Relaxed surfaces of HfTiO4 (C2/c)

Miller indices refer to the conventional cell with roughly a = 6.6 Å, b = 10.4 Å, c = 4.9 Å, beta = 130.7°. A slab's termination, or an adsorbate's site, needn't be the most stable one. Unless it was free, the lattice is the bulk crystal's, which may come from another functional.

A (010) slab with H2O added as an adsorbate (2 H, 8 Hf, 33 O and 8 Ti atoms), relaxed in r2SCAN with the first 16 atoms held:
51
Lattice="4.2885 4.9836 0 -5.4671 4.9836 0 0 0 24.5169" pbc="T T F"
O -0.228 1.156 6.177
O -2.82 3.825 6.175
O 2.057 3.825 6.174
O -0.817 6.14 6.177
Ti -1.819 4.982 7.126
Ti 3.058 4.981 7.125
Hf 0.914 2.49 7.181
Hf 0.326 7.474 7.181
O -0.51 3.804 7.903
O -3.126 6.162 7.9
O 1.752 6.163 7.901
O -1.1 8.786 7.905
O -0.03 1.38 8.832
O -3.012 3.61 8.829
O 1.866 3.609 8.829
O -0.619 6.362 8.832
Ti -4.253 4.984 9.377
Ti 0.633 4.995 9.373
Hf -1.496 2.498 9.806
Hf -2.113 7.471 9.762
O -0.567 4.203 10.51
O -3.057 5.78 10.528
O 1.826 5.785 10.532
O -1.196 9.182 10.478
O -0.838 6.693 11.391
O -0.257 1.719 11.487
O -2.718 3.277 11.583
O 2.138 3.26 11.581
Hf -1.768 5.038 12.197
Hf 3.11 5.033 12.193
Ti 0.295 7.435 12.621
Ti 0.985 2.456 12.739
O -0.894 8.818 13.062
O -0.424 3.784 13.214
O -3.312 5.952 13.308
O 1.547 5.997 13.284
O -0.873 6.234 13.875
O -0.33 1.09 13.998
O 1.85 3.367 14.286
O -2.988 3.398 14.383
Ti -1.753 2.064 14.817
Hf -4.496 4.692 14.861
Hf 0.354 4.814 14.88
Ti -2.311 7.013 15.051
O -1.395 8.396 15.8
O -0.384 3.04 15.897
O 1.755 5.93 15.893
O -3.688 6.177 15.964
H 0.361 2.429 16.107
O -1.148 5.584 16.119
H -1.454 5.237 16.96

A (010) slab with H2O added as an adsorbate (2 H, 8 Hf, 33 O and 8 Ti atoms), relaxed in r2SCAN with the first 16 atoms held:
51
Lattice="4.2885 4.9836 0 -5.4671 4.9836 0 0 0 24.5169" pbc="T T F"
O -0.228 1.156 6.177
O -2.82 3.825 6.175
O 2.057 3.825 6.174
O -0.817 6.14 6.177
Ti -1.819 4.982 7.126
Ti 3.058 4.981 7.125
Hf 0.914 2.49 7.181
Hf 0.326 7.474 7.181
O -0.51 3.804 7.903
O -3.126 6.162 7.9
O 1.752 6.163 7.901
O -1.1 8.786 7.905
O -0.03 1.38 8.832
O -3.012 3.61 8.829
O 1.866 3.609 8.829
O -0.619 6.362 8.832
Ti -4.256 4.985 9.384
Ti 0.62 4.984 9.382
Hf -1.525 2.494 9.774
Hf -2.113 7.48 9.776
O -0.582 4.189 10.517
O -3.05 5.78 10.514
O 1.823 5.781 10.513
O -1.169 9.173 10.516
O -0.295 1.705 11.514
O -2.76 3.283 11.479
O 2.112 3.297 11.466
O -0.88 6.682 11.526
Hf -1.83 4.966 12.237
Hf 3.038 4.977 12.235
Ti 0.906 2.53 12.62
Ti 0.328 7.479 12.638
O -0.301 3.918 13.206
O 1.599 6.144 13.201
O -3.261 6.178 13.185
O -0.911 8.882 13.195
O 2.097 3.746 14.035
O -2.809 3.783 14.019
O -0.164 1.39 14.132
O -0.731 6.377 14.19
Ti -1.499 2.616 14.819
Hf -4.216 5.073 14.805
Ti -2.054 7.552 14.841
Hf 0.727 5.027 14.93
O -0.621 3.785 15.827
O -3.116 6.448 15.831
O 1.751 6.55 15.809
O -1.124 8.765 15.845
O 1.726 4.161 16.821
H 2.692 4.278 16.864
H 1.561 3.216 16.957

A (010) slab with NH3 added as an adsorbate (3 H, 8 Hf, 1 N, 32 O and 8 Ti atoms), relaxed in r2SCAN with the first 16 atoms held:
52
Lattice="4.2885 4.9836 0 -5.4671 4.9836 0 0 0 24.5169" pbc="T T F"
O -0.228 1.156 6.177
O -2.82 3.825 6.175
O 2.057 3.825 6.174
O -0.817 6.14 6.177
Ti -1.819 4.982 7.126
Ti 3.058 4.981 7.125
Hf 0.914 2.49 7.181
Hf 0.326 7.474 7.181
O -0.51 3.804 7.903
O -3.126 6.162 7.9
O 1.752 6.163 7.901
O -1.1 8.786 7.905
O -0.03 1.38 8.832
O -3.012 3.61 8.829
O 1.866 3.609 8.829
O -0.619 6.362 8.832
Ti -4.254 4.984 9.379
Ti 0.623 4.986 9.382
Hf -1.511 2.496 9.778
Hf -2.111 7.477 9.774
O -0.587 4.197 10.509
O -3.051 5.781 10.513
O 1.829 5.786 10.511
O -1.178 9.175 10.498
O -0.271 1.715 11.483
O -2.759 3.28 11.539
O 2.126 3.292 11.533
O -0.878 6.677 11.492
Hf -1.807 5.003 12.236
Hf 3.085 5.028 12.218
Ti 0.318 7.465 12.646
Ti 0.959 2.474 12.663
O -0.937 8.836 13.129
O -0.365 3.83 13.188
O -3.354 6.009 13.191
O 1.514 6.017 13.198
O -0.313 1.249 14.052
O -0.883 6.229 14.114
O -2.937 3.544 14.201
O 1.974 3.486 14.225
Hf -4.388 4.898 14.805
Hf 0.583 4.866 14.815
Ti -1.599 2.397 14.901
Ti -2.15 7.276 15.104
O -0.606 3.575 15.857
O -3.404 6.241 15.911
O 1.714 6.213 15.871
O -1.302 8.708 15.866
N -1.054 6.368 17.02
H -1.176 5.375 17.2
H -0.082 6.619 17.178
H -1.614 6.868 17.699

A (010) slab with NH3 added as an adsorbate (3 H, 8 Hf, 1 N, 32 O and 8 Ti atoms), relaxed in r2SCAN with the first 16 atoms held:
52
Lattice="4.2885 4.9836 0 -5.4671 4.9836 0 0 0 24.5169" pbc="T T F"
O -0.228 1.156 6.177
O -2.82 3.825 6.175
O 2.057 3.825 6.174
O -0.817 6.14 6.177
Ti -1.819 4.982 7.126
Ti 3.058 4.981 7.125
Hf 0.914 2.49 7.181
Hf 0.326 7.474 7.181
O -0.51 3.804 7.903
O -3.126 6.162 7.9
O 1.752 6.163 7.901
O -1.1 8.786 7.905
O -0.03 1.38 8.832
O -3.012 3.61 8.829
O 1.866 3.609 8.829
O -0.619 6.362 8.832
Ti -4.25 4.988 9.384
Ti 0.625 4.988 9.382
Hf -1.515 2.495 9.775
Hf -2.106 7.483 9.776
O -0.577 4.192 10.515
O -3.048 5.786 10.512
O 1.825 5.786 10.517
O -1.169 9.178 10.516
O -0.288 1.71 11.473
O -2.752 3.292 11.522
O 2.122 3.291 11.517
O -0.865 6.678 11.475
Hf -1.793 5.003 12.234
Hf 3.072 5.009 12.235
Ti 0.915 2.497 12.636
Ti 0.341 7.451 12.629
O -0.371 3.824 13.207
O -3.313 6.071 13.191
O 1.539 6.059 13.21
O -0.963 8.779 13.183
O -0.238 1.202 13.995
O -0.86 6.23 14.066
O -2.894 3.581 14.168
O 1.97 3.601 14.16
Ti -1.534 2.362 14.82
Hf -4.309 4.898 14.805
Ti -2.189 7.41 14.842
Hf 0.514 4.947 14.927
O -0.463 3.381 15.816
O 1.919 6.143 15.827
O -3.154 6.225 15.839
O -1.142 8.525 15.831
N -0.436 5.761 16.948
H -1.449 5.671 17.003
H -0.196 6.729 17.129
H -0.032 5.187 17.679

A (010) slab with NH3 added as an adsorbate (3 H, 8 Hf, 1 N, 32 O and 8 Ti atoms), relaxed in r2SCAN with the first 16 atoms held:
52
Lattice="4.2885 4.9836 0 -5.4671 4.9836 0 0 0 24.5169" pbc="T T F"
O -0.228 1.156 6.177
O -2.82 3.825 6.175
O 2.057 3.825 6.174
O -0.817 6.14 6.177
Ti -1.819 4.982 7.126
Ti 3.058 4.981 7.125
Hf 0.914 2.49 7.181
Hf 0.326 7.474 7.181
O -0.51 3.804 7.903
O -3.126 6.162 7.9
O 1.752 6.163 7.901
O -1.1 8.786 7.905
O -0.03 1.38 8.832
O -3.012 3.61 8.829
O 1.866 3.609 8.829
O -0.619 6.362 8.832
Ti -4.25 4.988 9.384
Ti 0.626 4.988 9.382
Hf -1.514 2.495 9.775
Hf -2.106 7.481 9.776
O -0.577 4.192 10.515
O -3.049 5.785 10.514
O 1.825 5.786 10.517
O -1.17 9.177 10.514
O -0.284 1.708 11.472
O -2.749 3.29 11.524
O 2.124 3.289 11.52
O -0.863 6.676 11.475
Hf -1.789 5.001 12.234
Hf 3.076 5.008 12.233
Ti 0.918 2.493 12.638
Ti 0.343 7.448 12.631
O -0.371 3.818 13.209
O -3.308 6.069 13.195
O 1.541 6.052 13.209
O -0.957 8.781 13.178
O -0.235 1.2 13.996
O -0.857 6.225 14.064
O -2.895 3.573 14.173
O 1.969 3.589 14.168
Ti -1.531 2.359 14.823
Hf -4.313 4.888 14.806
Ti -2.195 7.393 14.847
Hf 0.518 4.943 14.927
O -0.463 3.38 15.818
O 1.923 6.135 15.827
O -3.152 6.21 15.843
O -1.145 8.517 15.831
N -0.426 5.772 16.941
H -0.321 6.778 17.05
H -1.411 5.55 17.053
H 0.09 5.321 17.688

A (010) slab (8 Hf, 32 O and 8 Ti atoms), relaxed in r2SCAN with the first 16 atoms held:
48
Lattice="4.2885 4.9836 0 -5.4671 4.9836 0 0 0 24.5169" pbc="T T F"
O -0.228 1.156 6.177
O -2.82 3.825 6.175
O 2.057 3.825 6.174
O -0.817 6.14 6.177
Ti -1.819 4.982 7.126
Ti 3.058 4.981 7.125
Hf 0.914 2.49 7.181
Hf 0.326 7.474 7.181
O -0.51 3.804 7.903
O -3.126 6.162 7.9
O 1.752 6.163 7.901
O -1.1 8.786 7.905
O -0.03 1.38 8.832
O -3.012 3.61 8.829
O 1.866 3.609 8.829
O -0.619 6.362 8.832
Ti -4.252 4.987 9.384
Ti 0.624 4.987 9.383
Hf -1.519 2.495 9.774
Hf -2.108 7.481 9.774
O -0.58 4.191 10.514
O -3.048 5.784 10.511
O 1.829 5.783 10.512
O -1.169 9.175 10.515
O -0.287 1.7 11.501
O -2.755 3.292 11.501
O 2.123 3.292 11.5
O -0.876 6.683 11.502
Hf -1.814 4.987 12.24
Hf 3.064 4.987 12.241
Ti 0.918 2.496 12.63
Ti 0.33 7.48 12.631
O -0.324 3.872 13.186
O -3.306 6.103 13.181
O 1.573 6.104 13.182
O -0.914 8.855 13.187
O -0.21 1.318 14.111
O -2.825 3.679 14.112
O 2.053 3.679 14.11
O -0.8 6.302 14.114
Hf -4.25 4.992 14.833
Hf 0.627 4.991 14.833
Ti -1.516 2.5 14.888
Ti -2.105 7.486 14.887
O -0.515 3.656 15.839
O -3.108 6.328 15.836
O 1.77 6.326 15.836
O -1.105 8.642 15.839
